Relaxed surfaces of Hf9TaInO21 (P-1)

Miller indices refer to the conventional cell with roughly a = 5.1 Å, b = 5.2 Å, c = 29.5 Å, alpha = 83.8°, beta = 87.3°, gamma = 89.5°. A slab's termination, or an adsorbate's site, needn't be the most stable one. Unless it was free, the lattice is the bulk crystal's, which may come from another functional.

A (-112) slab (54 Hf, 6 In, 126 O and 6 Ta atoms), relaxed in r2SCAN with the first 88 atoms held:
192
Lattice="7.2723 0 0 3.1499 29.7794 0 0 0 27.6772" pbc="T T F"
Hf 2.038 3.763 11.653
O 8.528 21.165 11.815
O 9.205 27.495 11.832
O 0.489 2.142 11.914
O 1.166 8.468 11.917
O 6.812 16.908 11.935
Hf 6.686 22.428 11.898
Hf 5.909 3.393 11.985
In 8.74 14.542 11.964
O 3.585 16.158 11.984
O 4.781 23.158 11.968
O 4.009 4.131 12.064
O 2.864 24.87 12.086
O 2.092 5.842 12.182
O 7.333 12.092 12.215
O 3.288 12.842 12.165
In 5.406 14.458 12.185
O 5.707 20.533 12.233
Hf 8.236 25.607 12.165
O 6.384 26.859 12.236
O 4.941 1.506 12.318
Hf 7.46 6.572 12.252
O 5.617 7.836 12.335
Hf 4.835 25.237 12.496
Hf 4.065 6.213 12.595
O 8.734 18.723 12.785
O 3.874 29.441 12.836
O 3.131 10.394 12.954
O 6.734 24.357 13.03
O 5.963 5.325 13.122
Hf 3.315 17.681 13.409
Hf 5.772 28.557 13.368
Hf 5.042 9.554 13.475
O 1.747 3.479 13.643
Ta 7.311 17.578 13.64
O 2.526 22.505 13.55
O 4.224 26.936 13.63
O 3.455 7.897 13.729
O 8.838 16.351 13.694
O 5.329 18.121 13.727
Hf 9.645 28.189 13.701
Hf 1.599 9.138 13.789
O 3.429 19.845 13.788
O 7.743 28.924 13.782
O 2.679 0.856 13.895
O 6.994 9.934 13.889
Hf 8.823 20.641 13.889
O 6.967 21.882 13.949
Hf 0.777 1.591 13.976
O 6.198 2.843 14.047
O 5.093 11.658 13.95
Ta 3.111 12.201 14.037
O 1.584 13.429 13.983
O 8.675 26.301 14.035
O 7.896 7.275 14.127
Hf 5.38 20.225 14.202
Hf 4.65 1.222 14.309
Hf 7.107 12.099 14.268
O 3.689 5.423 14.647
O 4.459 24.455 14.555
O 7.291 19.386 14.723
O 6.548 0.339 14.841
O 1.688 11.057 14.892
Hf 6.357 23.567 15.082
Hf 5.587 4.542 15.181
O 4.805 21.944 15.342
O 4.038 2.921 15.441
O 4.715 9.246 15.444
Hf 2.962 23.207 15.426
O 5.482 28.274 15.359
Hf 2.186 4.172 15.512
In 5.016 15.321 15.492
O 7.134 16.937 15.512
O 3.089 17.687 15.463
O 8.33 23.937 15.495
O 7.558 4.91 15.592
O 6.413 25.648 15.613
O 5.641 6.621 15.709
O 3.61 12.871 15.742
O 6.837 13.621 15.693
In 1.682 15.237 15.713
Hf 4.513 26.386 15.693
O 1.217 2.285 15.846
Hf 3.736 7.351 15.779
O 9.256 21.312 15.761
O 9.933 27.638 15.763
O 1.894 8.615 15.863
Hf 8.384 26.016 16.024
O 4.597 23.156 7.529
O 8.472 22.712 7.884
Hf 6.383 22.284 8.137
O 5.585 26.698 8.248
In 5.235 13.972 8.292
O 4.95 20.694 8.28
Hf 3.147 21.763 8.447
Hf 4.603 25.077 8.629
O 9.936 26.008 8.599
O 9.255 20.158 8.653
O 6.558 24.193 8.697
O 3.232 15.417 8.962
Hf 8.55 24.509 9.077
O 5.178 17.877 9.325
O 6.814 9.787 9.443
O 7.365 12.956 9.407
O 7.618 28.709 9.369
O 3.066 23.557 9.554
O 3.386 9.209 9.843
O 4.932 12.172 9.946
Hf 9.407 27.834 9.865
Hf 1.311 8.886 10.024
Hf 7.006 17.036 10.042
O 9.063 17.438 9.956
O 6.395 21.749 10.007
Hf 6.075 27.468 10.049
O 4.176 28.313 9.951
O 5.384 2.676 10.145
O 5.569 15.538 10.145
Ta 3.757 16.674 10.094
O 7.897 26.187 10.139
O 7.156 7.332 10.175
O 6.458 0.122 10.277
O 7.12 19.077 10.305
Hf 5.224 19.848 10.261
O 2.537 1.955 10.402
Hf 5.302 8.307 10.366
O 1.552 10.861 10.449
Ta 6.848 11.6 10.408
O 3.476 21.188 10.421
Hf 4.521 0.981 10.453
Hf 9.127 19.525 10.518
O 4.992 25.596 10.505
O 4.244 6.677 10.634
Hf 1.124 0.463 10.884
Hf 3.526 11.168 10.918
O 8.175 23.704 10.994
O 3.676 18.706 11.171
O 7.474 4.605 11.259
O 6.082 29.313 11.348
O 5.247 10.156 11.461
Hf 2.817 22.797 11.588
Hf 7.605 6.982 16.089
O 5.175 19.623 16.216
O 4.341 0.467 16.329
O 2.949 25.174 16.418
O 6.746 11.074 16.506
O 2.248 6.075 16.683
Hf 6.896 18.612 16.76
Hf 9.298 29.316 16.793
O 6.178 23.102 17.043
O 5.43 4.183 17.172
Hf 1.295 10.255 17.16
O 8.87 18.919 17.228
Hf 5.901 28.798 17.224
O 6.946 8.591 17.256
Ta 3.574 18.179 17.269
Hf 5.12 21.473 17.311
O 7.886 27.825 17.275
Hf 5.198 9.931 17.416
O 3.302 10.702 17.372
O 3.964 29.658 17.4
O 2.525 3.592 17.538
O 4.853 14.241 17.532
O 3.266 22.448 17.502
O 5.038 27.104 17.532
Hf 4.347 2.311 17.629
Hf 3.416 12.743 17.635
Ta 6.665 13.106 17.583
O 6.246 1.466 17.727
O 4.028 8.03 17.67
O 1.36 12.341 17.721
O 5.49 17.608 17.732
Hf 9.111 20.893 17.654
Hf 1.016 1.945 17.812
O 7.036 20.57 17.834
O 7.357 6.223 18.124
O 3.608 19.992 18.234
O 2.804 1.07 18.309
O 3.058 16.824 18.271
O 5.245 11.902 18.352
Hf 1.872 5.27 18.6
O 7.19 14.362 18.715
Hf 5.819 4.702 19.049
O 3.865 5.586 18.98
O 1.167 9.622 19.024
O 0.486 3.772 19.078
Hf 7.275 8.017 19.231
O 4.837 3.081 19.429
O 5.472 9.085 19.397
In 5.187 15.807 19.385
Hf 4.039 7.495 19.541
O 1.95 7.068 19.794
O 5.825 6.623 20.148

A (110) slab (54 Hf, 6 In, 126 O and 6 Ta atoms), relaxed in r2SCAN with the first 81 atoms held:
192
Lattice="7.2271 0 0 0.8841 29.266 0 0 0 27.9909" pbc="T T F"
Hf 3.091 2.023 11.844
O 4.052 0.11 11.981
O 4.981 2.752 12.008
O 3.616 8.97 12.016
O 6.273 22.417 11.958
O 2.08 17.997 12.23
O 6.887 4.437 12.303
O 0.584 7.079 12.328
O 3.257 20.485 12.261
O 1.903 27.492 12.298
Hf 4.092 18.451 12.357
Hf 1.547 5.167 12.467
O 6.063 19.866 12.579
O 3.397 6.405 12.661
O 5.817 17.304 12.717
Ta 7.51 18.343 12.737
Hf 7.242 26.554 12.742
Hf 4.923 4.764 12.756
Ta 4.655 12.975 12.761
O 6.348 14.014 12.78
O 1.54 24.914 12.837
O 6.101 11.452 12.919
Hf 3.39 26.151 13.03
Hf 0.846 12.868 13.14
O 3.035 3.826 13.199
O 1.68 10.833 13.236
O 4.353 24.239 13.169
O 5.278 26.882 13.194
O 2.858 13.321 13.267
O 7.228 1.942 13.516
O 5.892 8.901 13.54
O 1.321 22.349 13.482
O 7.184 28.566 13.49
Hf 0.962 0.029 13.653
O 2.808 1.266 13.848
Hf 6.644 21.434 13.929
Hf 5.22 28.894 13.944
Hf 4.014 7.969 13.975
O 0.905 19.796 13.989
O 5.534 6.33 14.076
Hf 2.819 20.986 14.179
Hf 7.376 7.574 14.269
O 3.735 19.039 14.327
O 1.115 5.659 14.406
O 2.043 8.303 14.423
In 2.608 15.912 14.395
O 0.532 17.312 14.385
O 4.682 21.739 14.378
O 3.332 27.956 14.386
O 5.307 3.773 14.724
O 3.957 9.99 14.732
O 0.88 14.416 14.724
In 6.031 15.817 14.714
O 6.596 23.425 14.686
O 7.524 26.069 14.703
O 4.904 12.69 14.782
Hf 1.263 24.154 14.84
Hf 5.82 10.742 14.93
O 3.105 25.398 15.034
O 0.506 11.933 15.12
Hf 4.624 23.76 15.135
Hf 3.419 2.834 15.166
Hf 1.995 10.294 15.18
O 4.946 1.196 15.261
Hf 6.793 2.433 15.456
O 0.527 0.52 15.593
O 1.455 3.162 15.619
O 7.318 9.38 15.628
O 2.747 22.828 15.57
O 5.781 18.407 15.842
O 3.361 4.847 15.915
O 4.286 7.49 15.94
O 6.959 20.895 15.873
O 5.604 27.902 15.91
Hf 7.793 18.861 15.969
Hf 5.249 5.577 16.079
O 2.538 20.277 16.191
O 7.099 6.815 16.273
O 2.291 17.715 16.329
Ta 3.984 18.753 16.348
Hf 3.716 26.965 16.353
O 5.163 3.245 7.573
O 1.303 2.784 7.862
O 4.815 0.717 8.04
Hf 3.384 2.308 8.08
O 5.126 17.615 8.203
Hf 6.614 1.748 8.348
O 0.599 0.177 8.403
O 1.801 17.369 8.554
O 4.174 6.678 8.677
O 6.794 19.876 8.658
O 5.438 27.149 8.731
O 2.809 19.805 8.778
O 3.214 4.131 8.871
Hf 5.15 5.022 8.886
Hf 7.104 18.013 8.861
O 7.083 5.954 8.961
Ta 3.538 18.066 9.091
O 1.609 26.608 9.143
O 5.061 24.679 9.246
Hf 1.229 4.404 9.276
Hf 3.66 26.238 9.273
Hf 6.9 25.735 9.521
O 6.676 3.392 9.649
O 7.912 24.036 9.572
O 3.37 1.555 9.881
Hf 5.41 28.92 9.912
O 2.138 8.548 9.98
O 4.873 21.898 9.954
O 3.526 28.147 9.98
Hf 1.541 28.554 10.182
O 6.264 0.92 10.25
Hf 3.058 21.031 10.347
Hf 0.385 7.614 10.403
O 1.881 5.962 10.51
Hf 3.676 7.247 10.547
O 4.503 19.311 10.481
Hf 6.357 20.595 10.495
O 5.575 8.092 10.569
O 3.781 16.959 10.655
O 7.196 18.505 10.749
O 1.012 21.347 10.67
O 6.951 27.582 10.711
O 4.769 5.336 10.807
In 5.942 15.528 10.768
O 7.408 9.661 11.045
O 2.9 23.037 11.017
O 1.615 3.405 11.087
Hf 4.796 23.708 11.133
O 3.72 25.651 11.103
O 1.262 12.28 11.222
Hf 2.064 10.505 11.343
In 2.33 15.282 11.297
O 4.305 14.243 11.356
Hf 0.927 23.357 11.421
O 6.574 25.059 11.44
O 4.11 11.437 11.46
O 1.224 0.813 11.622
Hf 6.936 2.422 11.598
Hf 5.484 9.874 11.718
Hf 1.354 5.193 16.342
Ta 1.175 13.376 16.349
O 5.323 25.307 16.391
O 2.572 11.855 16.516
O 2.892 14.469 16.472
O 6.793 4.297 16.666
O 1.717 27.328 16.677
Hf 4.587 13.229 16.795
O 6.619 13.649 16.844
O 0.964 24.615 16.807
Hf 7.07 26.554 16.758
O 5.454 11.188 16.852
O 4.925 22.844 17.04
O 3.639 2.202 17.081
O 2.315 9.316 17.058
Hf 4.661 0.525 17.169
O 6.512 1.532 17.43
Hf 3.14 21.861 17.393
Hf 1.551 29.222 17.431
Hf 0.509 8.363 17.481
O 3.627 28.885 17.45
O 4.526 20.31 17.647
O 4.336 17.469 17.746
O 1.889 6.825 17.813
In 6.302 16.4 17.809
Hf 6.515 21.152 17.772
Hf 3.848 7.769 17.859
O 7.381 19.424 17.909
O 1.186 22.034 17.898
O 4.714 6.05 17.972
O 7.021 28.316 17.964
O 5.827 8.527 18.199
O 3.776 26.094 18.186
In 2.699 16.149 18.324
Hf 4.953 24.523 18.316
O 1.457 13.137 18.363
O 4.936 14.634 18.484
O 0.433 10.201 18.565
Hf 2.305 11.027 18.59
O 4.146 12.288 18.629
Hf 0.952 23.911 18.622
O 6.766 25.504 18.647
Hf 5.572 10.527 18.767
O 3.057 23.486 18.806
O 3.74 9.636 19.117
O 6.429 22.958 19.091
Ta 5.135 13.507 20.043
O 5.814 11.742 20.342
Hf 1.571 13.584 20.256
O 1.886 11.723 20.441
O 6.867 14.177 20.606
O 3.549 13.978 20.92
